Relaxed structures: Fm-3m Na2Se(110) on Pnma CaH2(100)

3 cells of Na2Se(110) on 4 of CaH2(100), with [001] along [001]; the film is strained by +0.4% and −0.8% in the plane and +0.2% along its normal. The learned potential PET-MAD placed the film on the substrate, for up to three pairs of terminations. DFT then relaxed up to 6 Å on each side of the interface, with the rest of the substrate held and the rest of the film rigid, and the same atoms of each slab alone.

The interface (56 Ca, 112 H, 48 Na and 24 Se atoms), relaxed in r2SCAN+rVV10:
240
Lattice="0 6.7632 0 -14.1713 0 0 0 0 51.2" pbc="T T F"
H -11.511 5.528 6.567
H -7.968 5.528 6.567
H -4.426 5.528 6.567
H -0.883 5.528 6.567
H -11.514 2.774 6.802
H -7.971 2.774 6.802
H -4.429 2.774 6.802
H -0.886 2.774 6.802
Ca -13.284 4.23 7.408
Ca -9.741 4.23 7.408
Ca -6.199 4.23 7.408
Ca -2.656 4.23 7.408
Ca -11.514 0.72 7.745
Ca -7.971 0.72 7.745
Ca -4.428 0.72 7.745
Ca -0.886 0.72 7.745
H -13.285 6.343 8.296
H -9.743 6.343 8.296
H -6.2 6.343 8.296
H -2.657 6.343 8.296
H -13.284 2.196 8.894
H -9.741 2.196 8.894
H -6.198 2.196 8.894
H -2.655 2.196 8.894
H -11.516 4.599 9.241
H -7.973 4.599 9.241
H -4.43 4.599 9.241
H -0.887 4.599 9.241
H -11.515 0.487 9.974
H -7.972 0.487 9.974
H -4.43 0.487 9.974
H -0.887 0.487 9.974
Ca -13.287 5.99 10.501
Ca -9.745 5.99 10.501
Ca -6.202 5.99 10.501
Ca -2.659 5.99 10.501
Ca -11.515 2.64 10.587
Ca -7.972 2.64 10.587
Ca -4.429 2.64 10.587
Ca -0.886 2.64 10.587
H -13.286 3.857 11.194
H -9.743 3.857 11.194
H -6.2 3.857 11.194
H -2.657 3.857 11.194
H -13.286 1.189 11.853
H -9.743 1.189 11.853
H -6.2 1.189 11.853
H -2.657 1.189 11.853
H -11.514 5.575 12.17
H -7.971 5.575 12.17
H -4.428 5.575 12.17
H -0.886 5.575 12.17
H -11.514 2.894 12.857
H -7.971 2.894 12.857
H -4.428 2.894 12.857
H -0.886 2.894 12.857
Ca -13.286 4.141 13.421
Ca -9.743 4.141 13.421
Ca -6.2 4.141 13.421
Ca -2.657 4.141 13.421
Ca -11.514 0.759 13.544
Ca -7.971 0.759 13.544
Ca -4.428 0.759 13.544
Ca -0.886 0.759 13.544
H -13.286 6.276 14.109
H -9.743 6.276 14.109
H -6.2 6.276 14.109
H -2.657 6.276 14.109
H -13.286 2.193 14.796
H -9.743 2.193 14.796
H -6.2 2.193 14.796
H -2.657 2.193 14.796
H -11.514 4.57 15.113
H -7.971 4.57 15.113
H -4.428 4.57 15.113
H -0.886 4.57 15.113
H -11.514 0.487 15.799
H -7.971 0.487 15.799
H -4.428 0.487 15.799
H -0.886 0.487 15.799
Ca -13.286 6.004 16.364
Ca -9.743 6.004 16.364
Ca -6.2 6.004 16.364
Ca -2.657 6.004 16.364
Ca -11.514 2.622 16.487
Ca -7.971 2.622 16.487
Ca -4.428 2.622 16.487
Ca -0.886 2.622 16.487
H -13.286 3.869 17.051
H -9.743 3.869 17.051
H -6.2 3.869 17.051
H -2.657 3.869 17.051
H -13.286 1.189 17.738
H -9.743 1.189 17.738
H -6.2 1.189 17.738
H -2.657 1.189 17.738
H -11.514 5.575 18.055
H -7.971 5.575 18.055
H -4.428 5.575 18.055
H -0.886 5.575 18.055
H -11.514 2.894 18.741
H -7.971 2.894 18.741
H -4.428 2.894 18.741
H -0.886 2.894 18.741
Ca -13.286 4.141 19.306
Ca -9.743 4.141 19.306
Ca -6.2 4.141 19.306
Ca -2.657 4.141 19.306
Ca -11.514 0.759 19.429
Ca -7.971 0.759 19.429
Ca -4.428 0.759 19.429
Ca -0.886 0.759 19.429
H -13.286 6.276 19.994
H -9.743 6.276 19.994
H -6.2 6.276 19.994
H -2.657 6.276 19.994
H -13.286 2.193 20.68
H -9.743 2.193 20.68
H -6.2 2.193 20.68
H -2.657 2.193 20.68
H -11.514 4.57 20.997
H -7.971 4.57 20.997
H -4.428 4.57 20.997
H -0.886 4.57 20.997
H -11.488 0.503 21.7
H -7.948 0.46 21.687
H -4.459 0.468 21.674
H -0.903 0.526 21.725
Ca -9.723 5.982 22.235
Ca -2.685 5.986 22.211
Ca -11.502 2.675 22.322
Ca -0.882 2.718 22.297
Ca -13.281 6.023 22.304
Ca -6.196 5.98 22.279
Ca -7.952 2.578 22.395
Ca -4.443 2.587 22.383
H -9.677 3.833 22.925
H -2.72 3.838 22.891
H -13.265 3.895 22.896
H -6.202 3.85 23.005
H -13.253 1.37 23.45
H -9.678 1.171 23.615
H -6.197 1.152 23.647
H -2.748 1.192 23.564
H -1.053 5.519 23.708
H -11.351 5.507 23.801
H -4.369 5.544 24.026
H -7.981 5.52 24.067
H -0.901 2.978 24.549
H -11.47 2.922 24.596
H -7.949 2.839 24.684
H -4.445 2.869 24.668
Ca -0.859 0.766 24.942
Ca -11.577 0.735 25.092
H -13.326 6.165 25.051
Ca -13.256 3.996 25.172
Ca -9.687 4.076 25.18
Ca -2.695 4.092 25.157
Ca -6.206 4.042 25.284
Ca -8.014 0.702 25.412
Ca -4.305 0.73 25.369
H -9.985 6.172 25.907
H -6.119 6.191 25.927
H -2.288 6.17 25.897
H -13.409 1.759 26.238
H -2.401 1.898 26.255
H -9.948 1.868 26.358
H -6.14 1.851 26.409
Na -1.119 2.658 27.957
Se -8.267 4.442 27.986
Se -3.725 4.428 28.039
Na -1.374 6.098 28.006
Se -13.015 4.573 28.064
Na -10.561 6.182 28.059
Na -5.994 6.162 28.135
Na -10.729 2.797 28.171
Na -5.979 2.775 28.334
Se -1.243 1.053 30.41
Na -3.56 2.748 30.432
Na -13.073 2.794 30.432
Na -3.604 6.101 30.448
Na -13.052 6.167 30.433
Se -5.971 1.029 30.514
Se -10.678 1.064 30.457
Na -8.338 2.749 30.463
Na -8.326 6.099 30.461
Na -10.686 2.74 32.847
Na -5.962 2.74 32.847
Na -1.238 2.74 32.847
Se -13.048 4.431 32.847
Se -8.324 4.431 32.847
Se -3.6 4.431 32.847
Na -10.686 6.122 32.847
Na -5.962 6.122 32.847
Na -1.238 6.122 32.847
Se -10.686 1.05 35.234
Se -5.962 1.05 35.234
Se -1.238 1.05 35.234
Na -13.048 2.74 35.234
Na -8.324 2.74 35.234
Na -3.6 2.74 35.234
Na -13.048 6.122 35.234
Na -8.324 6.122 35.234
Na -3.6 6.122 35.234
Na -10.686 2.74 37.622
Na -5.962 2.74 37.622
Na -1.238 2.74 37.622
Se -13.048 4.431 37.622
Se -8.324 4.431 37.622
Se -3.6 4.431 37.622
Na -10.686 6.122 37.622
Na -5.962 6.122 37.622
Na -1.238 6.122 37.622
Se -10.686 1.05 40.009
Se -5.962 1.05 40.009
Se -1.238 1.05 40.009
Na -13.048 2.74 40.009
Na -8.324 2.74 40.009
Na -3.6 2.74 40.009
Na -13.048 6.122 40.009
Na -8.324 6.122 40.009
Na -3.6 6.122 40.009
Na -10.688 2.721 42.376
Na -5.964 2.721 42.376
Na -1.24 2.721 42.376
Na -10.686 6.14 42.372
Na -5.962 6.14 42.372
Na -1.238 6.14 42.372
Se -13.049 4.432 42.464
Se -8.325 4.432 42.464
Se -3.601 4.432 42.464
Se -10.681 1.046 44.699
Se -5.957 1.046 44.699
Se -1.234 1.046 44.699
Na -13.043 2.594 44.706
Na -8.319 2.594 44.706
Na -3.595 2.594 44.706
Na -13.043 6.262 44.713
Na -8.32 6.262 44.713
Na -3.596 6.262 44.713

The strained slab of Fm-3m Na2Se(110) alone (48 Na and 24 Se atoms), relaxed in r2SCAN+rVV10:
72
Lattice="0 6.7632 0 -14.1713 0 0 0 0 30.24" pbc="T T F"
Na -10.669 2.885 6.841
Na -5.944 2.882 6.837
Na -1.22 2.888 6.843
Se -8.305 4.429 6.848
Se -3.582 4.43 6.85
Na -10.667 5.974 6.843
Na -5.943 5.972 6.847
Na -1.221 5.974 6.844
Se -13.027 4.432 6.852
Se -10.671 1.052 9.091
Se -5.948 1.051 9.092
Se -1.224 1.052 9.092
Na -13.036 2.754 9.175
Na -8.307 2.755 9.174
Na -3.589 2.755 9.174
Na -13.031 6.113 9.172
Na -8.311 6.108 9.172
Na -3.582 6.111 9.172
Na -10.673 2.741 11.537
Na -5.949 2.741 11.537
Na -1.225 2.741 11.537
Se -13.035 4.432 11.537
Se -8.311 4.432 11.537
Se -3.587 4.432 11.537
Na -10.673 6.123 11.537
Na -5.949 6.123 11.537
Na -1.225 6.123 11.537
Se -10.673 1.051 13.924
Se -5.949 1.051 13.924
Se -1.225 1.051 13.924
Na -13.035 2.741 13.924
Na -8.311 2.741 13.924
Na -3.587 2.741 13.924
Na -13.035 6.123 13.924
Na -8.311 6.123 13.924
Na -3.587 6.123 13.924
Na -10.673 2.741 16.312
Na -5.949 2.741 16.312
Na -1.225 2.741 16.312
Se -13.035 4.432 16.312
Se -8.311 4.432 16.312
Se -3.587 4.432 16.312
Na -10.673 6.123 16.312
Na -5.949 6.123 16.312
Na -1.225 6.123 16.312
Se -10.673 1.051 18.699
Se -5.949 1.051 18.699
Se -1.225 1.051 18.699
Na -13.035 2.741 18.699
Na -8.311 2.741 18.699
Na -3.587 2.741 18.699
Na -13.035 6.123 18.699
Na -8.311 6.123 18.699
Na -3.587 6.123 18.699
Na -10.675 2.722 21.066
Na -5.951 2.722 21.066
Na -1.227 2.722 21.066
Na -10.673 6.141 21.062
Na -5.949 6.141 21.062
Na -1.226 6.141 21.062
Se -13.036 4.433 21.154
Se -8.312 4.433 21.154
Se -3.588 4.433 21.154
Se -10.668 1.048 23.39
Se -5.944 1.048 23.39
Se -1.221 1.048 23.39
Na -13.03 2.595 23.396
Na -8.306 2.595 23.396
Na -3.582 2.595 23.396
Na -13.03 6.263 23.403
Na -8.307 6.263 23.403
Na -3.583 6.263 23.403
